Relaxed surfaces of Sc5S7 (P-1)

Miller indices refer to the conventional cell with roughly a = 6.3 Å, b = 6.3 Å, c = 6.3 Å, alpha = 99.6°, beta = 99.6°, gamma = 99.6°. A slab's termination, or an adsorbate's site, needn't be the most stable one. Unless it was free, the lattice is the bulk crystal's, which may come from another functional.

A (2-11) slab (28 S and 20 Sc atoms), relaxed in r2SCAN:
48
Lattice="8.2023 0 0 1.6313 11.5788 0 0 0 22.8249" pbc="T T F"
S 4.865 1.802 7.069
S 1.589 3.274 7.2
S 0.136 0.144 7.493
S 6.512 4.907 7.476
S 3.279 6.458 7.497
S 8.104 8.006 7.491
Sc 5.673 7.514 7.627
S 4.918 9.892 7.554
Sc 2.576 0.748 7.678
Sc 7.302 2.364 7.669
Sc 4.016 4.025 7.705
Sc 0.813 5.703 7.677
Sc 8.202 8.217 10.045
Sc 9.795 11.523 10.004
S 2.45 0.719 10.136
S 7.339 2.402 10.115
S 4.095 4.119 10.149
Sc 6.567 4.846 10.15
S 8.992 5.753 10.124
S 5.715 7.372 10.113
Sc 4.945 9.895 10.071
Sc 3.224 6.538 10.163
S 2.439 9.027 10.168
S 7.401 10.628 10.174
S 4.947 1.581 12.712
Sc 7.437 2.416 12.662
S 1.67 3.2 12.701
Sc 4.095 4.108 12.675
S 6.567 4.834 12.676
S 3.322 6.552 12.71
S 8.212 8.235 12.689
S 4.892 9.904 12.651
S 1.652 11.506 12.657
Sc 2.46 0.736 12.78
Sc 2.498 9.009 12.821
Sc 7.348 10.638 12.753
Sc 1.647 3.251 15.148
Sc 6.646 4.929 15.12
Sc 8.086 8.206 15.147
Sc 4.989 1.44 15.198
Sc 3.359 6.589 15.156
S 2.557 0.948 15.334
S 7.382 2.496 15.328
S 4.15 4.046 15.349
S 2.323 8.809 15.332
S 7.374 10.641 15.271
S 0.87 5.679 15.625
S 5.796 7.152 15.756

A (10-1) slab (21 S and 15 Sc atoms), relaxed in r2SCAN:
36
Lattice="6.3594 0 0 -2.069 7.9379 0 0 0 28.8293" pbc="T T F"
S 0.039 5.387 7.496
S 3.17 3.552 8.197
Sc -0.809 7.445 8.491
S 0.091 1.687 8.844
Sc 2.044 5.601 9.02
Sc 5.305 4.01 9.377
S 3.341 0.101 9.503
Sc 2.209 2.35 10.19
S 4.245 6.274 10.177
S 1.02 4.502 10.905
Sc 5.373 0.591 10.996
S 4.34 2.88 11.592
S 1.123 1.242 12.334
Sc 0.084 3.536 13.079
S 2.238 7.513 13.056
Sc 3.225 1.796 13.773
S -0.937 5.753 13.772
Sc 0.065 0.088 14.415
S 2.21 4.057 14.415
S 5.357 2.36 15.057
Sc 1.195 6.318 15.056
S 2.182 0.601 15.773
Sc 4.336 4.577 15.751
S 3.297 6.871 16.495
S 0.08 5.233 17.238
Sc -0.953 7.522 17.833
S 3.4 3.612 17.924
Sc 2.211 5.763 18.639
S 0.175 1.84 18.652
S 3.148 0.075 19.326
Sc -0.885 4.104 19.452
Sc 2.376 2.513 19.81
S 4.33 6.427 19.986
Sc 5.229 0.669 20.338
S 1.251 4.561 20.633
S 4.381 2.727 21.333

A (1-11) slab (42 S and 30 Sc atoms), relaxed in r2SCAN:
72
Lattice="8.2865 0 0 -3.4012 15.6603 0 0 0 26.3013" pbc="T T F"
S 1.81 13.187 7.474
S 7.619 0.168 8.044
S 1.731 7.764 7.988
S 1.952 2.934 8.225
S 4.405 10.672 8.173
Sc 3.988 13.284 8.384
Sc 1.937 5.39 8.623
S 4.351 5.571 8.783
S -1.667 13.436 8.831
Sc 1.574 0.42 8.943
Sc 4.007 8.332 8.913
Sc 4.093 3.023 9.526
Sc -1.836 10.97 9.481
S 4.129 0.472 9.596
S -1.753 8.254 9.59
Sc 0.805 13.436 9.621
Sc 6.473 5.679 10.109
S 0.612 10.894 10.123
S 6.536 3.149 10.162
Sc 6.699 0.556 10.33
Sc 0.801 8.361 10.313
S 0.66 5.769 10.683
S 3.167 13.663 10.698
S 3.225 8.479 11.22
S 0.82 0.653 11.27
S 3.325 3.233 11.835
S 5.739 11.083 11.838
Sc 3.272 0.631 12.097
Sc 5.678 8.512 12.095
S 0.009 13.751 12.202
S 5.759 5.952 12.415
Sc -0.093 11.252 12.599
Sc 5.767 3.38 12.675
S 5.8 0.772 12.816
S -0.073 8.602 12.792
Sc -0.064 6.031 13.151
Sc 2.379 13.862 13.151
S -0.055 3.461 13.509
S 2.359 11.291 13.485
Sc 2.392 8.683 13.626
Sc -0.035 0.811 13.702
S 2.4 6.111 13.887
S 4.749 13.972 14.099
Sc 2.481 3.551 14.207
Sc 4.887 11.432 14.204
S 2.42 0.98 14.464
S 4.834 8.83 14.466
S -0.948 11.41 15.031
S 4.934 3.584 15.081
S -0.788 6.294 15.619
S 1.591 14.061 15.604
Sc 7.358 3.702 15.988
Sc 1.46 11.507 15.972
S 1.623 8.914 16.14
S 7.546 1.169 16.179
Sc 1.686 6.384 16.193
S 1.625 3.809 16.711
S 4.03 11.591 16.705
Sc 3.953 14.287 16.681
Sc 1.708 1.093 16.82
Sc 4.066 9.04 16.775
Sc 4.152 3.731 17.389
Sc -1.702 11.643 17.358
S 3.808 6.492 17.518
S -1.862 14.288 17.47
Sc 6.222 6.673 17.679
Sc 0.77 14.439 17.918
S 3.754 1.391 18.128
S 6.207 9.129 18.076
S 6.428 4.299 18.313
S 0.54 11.895 18.257
S 2.948 14.536 18.827

A (011) slab (21 S and 15 Sc atoms), relaxed in r2SCAN:
36
Lattice="6.4008 0 0 0.1047 9.7163 0 0 0 26.2106" pbc="T T F"
S 5.826 8.973 7.509
S 4.457 2.784 8.035
S 3.407 6.385 8.366
Sc 1.357 7.773 8.417
Sc 6.379 1.362 8.699
S 2.299 0.119 9.047
Sc 5.219 4.788 9.226
Sc 4.464 8.302 9.61
S 1.04 3.443 9.689
Sc 3.207 2.179 10.203
S 6.456 6.834 10.239
S 5.345 0.736 10.866
S 4.355 4.163 11.441
S 3.422 7.681 11.964
Sc 0.134 2.797 12.089
S 2.239 1.465 12.497
Sc 5.473 6.267 12.544
Sc 4.305 0.026 13.105
S 1.157 4.884 13.105
Sc 3.242 3.502 13.667
S 6.475 8.304 13.714
Sc 2.179 6.972 14.122
S 5.292 2.088 14.247
S 4.359 5.605 14.77
S 3.37 9.033 15.345
S 2.259 2.934 15.972
Sc 5.507 7.589 16.007
S 1.273 6.326 16.521
Sc 4.25 1.467 16.601
Sc 3.495 4.98 16.984
S 6.416 9.65 17.164
Sc 2.336 8.407 17.511
Sc 0.957 1.996 17.794
S 5.307 3.384 17.844
S 4.257 6.984 18.176
S 2.888 0.796 18.702

A (110) slab (21 S and 15 Sc atoms), relaxed in r2SCAN:
36
Lattice="6.3566 0 0 -0.0405 9.7033 0 0 0 27.3057" pbc="T T F"
S 5.493 0.887 7.433
Sc 0.998 9.213 8.226
S 2.977 7.793 8.402
Sc 0.097 2.731 8.813
S 2.158 1.478 9.173
Sc 4.211 0.02 9.568
S 0.814 4.908 9.607
S 6.286 8.375 10.254
Sc 2.092 6.867 10.637
S 5.288 2.07 10.824
S 4.139 5.611 11.421
Sc 1.076 0.744 11.538
S 3.1 8.977 11.785
Sc 6.23 4.213 11.884
Sc 5.174 7.72 12.539
S 1.975 2.866 12.566
S 0.954 6.27 13.018
S 6.272 0.068 13.653
Sc 3.073 4.92 13.653
S 5.192 3.569 14.288
S 4.172 6.973 14.74
Sc 0.973 2.119 14.766
Sc 6.273 5.626 15.422
S 3.047 0.862 15.521
Sc 5.071 9.095 15.767
S 2.007 4.228 15.884
S 0.859 7.769 16.482
Sc 4.054 2.972 16.669
S 6.217 1.464 17.052
Sc 1.976 0.116 17.738
S 5.333 4.932 17.699
S 3.988 8.361 18.133
Sc 6.049 7.108 18.492
S 3.17 2.047 18.903
Sc 5.149 0.627 19.08
S 0.653 8.952 19.873

A (1-11) slab (21 S and 15 Sc atoms), relaxed in r2SCAN with the first 12 atoms held:
36
Lattice="8.2023 0 0 -2.4677 7.9106 0 0 0 25.7403" pbc="T T F"
S 7.382 0.585 11.25
S 4.14 2.218 11.812
Sc 6.613 2.875 12.118
S 0.803 3.786 12.293
Sc 3.243 4.455 12.633
S 5.74 5.288 12.832
Sc -0.004 6.053 13.151
S 2.454 6.819 13.469
Sc 4.951 7.652 13.669
S 1.656 0.411 14.008
Sc 4.049 1.322 14.183
S 6.522 1.978 14.49
S 0.844 5.7 7.529
S 5.837 7.217 8.057
S 4.925 1.047 8.199
Sc 0.126 7.768 8.41
S 1.628 2.324 8.844
Sc 7.334 1.372 8.902
Sc 4.028 2.927 9.447
S 6.538 3.777 9.646
Sc 0.872 4.653 9.66
S 3.336 5.26 10.185
Sc 5.706 6.199 10.312
S -0.03 6.855 10.735
S 3.293 3.627 15.067
S -0.022 5.264 15.641
Sc 2.498 5.926 15.979
S 4.922 6.791 16.18
Sc -0.861 7.576 16.296
S 4.097 0.394 16.734
Sc 6.548 1.183 16.821
Sc 3.392 2.829 17.365
S 0.876 1.678 17.575
Sc 0.008 3.93 17.688
S 5.828 3.241 18.099
S 2.22 4.853 18.316
